Relaxed structures: Fm-3m Ag(100) on Pmmn Cu3Sn(001)

8 cells of Ag(100) on 3 of Cu3Sn(001), with [001] along [100]; the film is strained by +4.9% and +0.3% in the plane and −3.2% along its normal. The learned potential PET-MAD placed the film on the substrate, for up to three pairs of terminations. DFT then relaxed up to 6 Å on each side of the interface, with the rest of the substrate held and the rest of the film rigid, and the same atoms of each slab alone.

The strained slab of Fm-3m Ag(100) alone (Ag48), relaxed in r2SCAN+rVV10:
48
Lattice="4.282 0 0 0 16.3784 0 0 0 23.04" pbc="T T F"
Ag 4.231 1.281 6.62
Ag 2.09 3.328 6.62
Ag 4.231 5.375 6.62
Ag 2.09 7.423 6.62
Ag 4.231 9.47 6.62
Ag 2.09 11.517 6.62
Ag 4.231 13.565 6.62
Ag 2.09 15.612 6.62
Ag 2.091 1.28 8.552
Ag 4.232 3.327 8.552
Ag 2.091 5.374 8.552
Ag 4.232 7.422 8.552
Ag 2.091 9.469 8.552
Ag 4.232 11.516 8.552
Ag 2.091 13.563 8.552
Ag 4.232 15.611 8.552
Ag 4.233 1.279 10.534
Ag 2.092 3.326 10.534
Ag 4.233 5.373 10.534
Ag 2.092 7.421 10.534
Ag 4.233 9.468 10.534
Ag 2.092 11.515 10.534
Ag 4.233 13.562 10.534
Ag 2.092 15.61 10.534
Ag 2.094 1.279 12.505
Ag 4.235 3.326 12.505
Ag 2.094 5.373 12.505
Ag 4.235 7.42 12.505
Ag 2.094 9.468 12.505
Ag 4.235 11.515 12.505
Ag 2.094 13.562 12.505
Ag 4.235 15.61 12.505
Ag 4.231 1.278 14.488
Ag 2.09 3.325 14.488
Ag 4.231 5.373 14.488
Ag 2.09 7.42 14.488
Ag 4.231 9.467 14.488
Ag 2.09 11.515 14.488
Ag 4.231 13.562 14.488
Ag 2.09 15.609 14.488
Ag 2.089 1.279 16.42
Ag 4.23 3.327 16.42
Ag 2.089 5.374 16.42
Ag 4.23 7.421 16.42
Ag 2.089 9.469 16.42
Ag 4.23 11.516 16.42
Ag 2.089 13.563 16.42
Ag 4.23 15.61 16.42
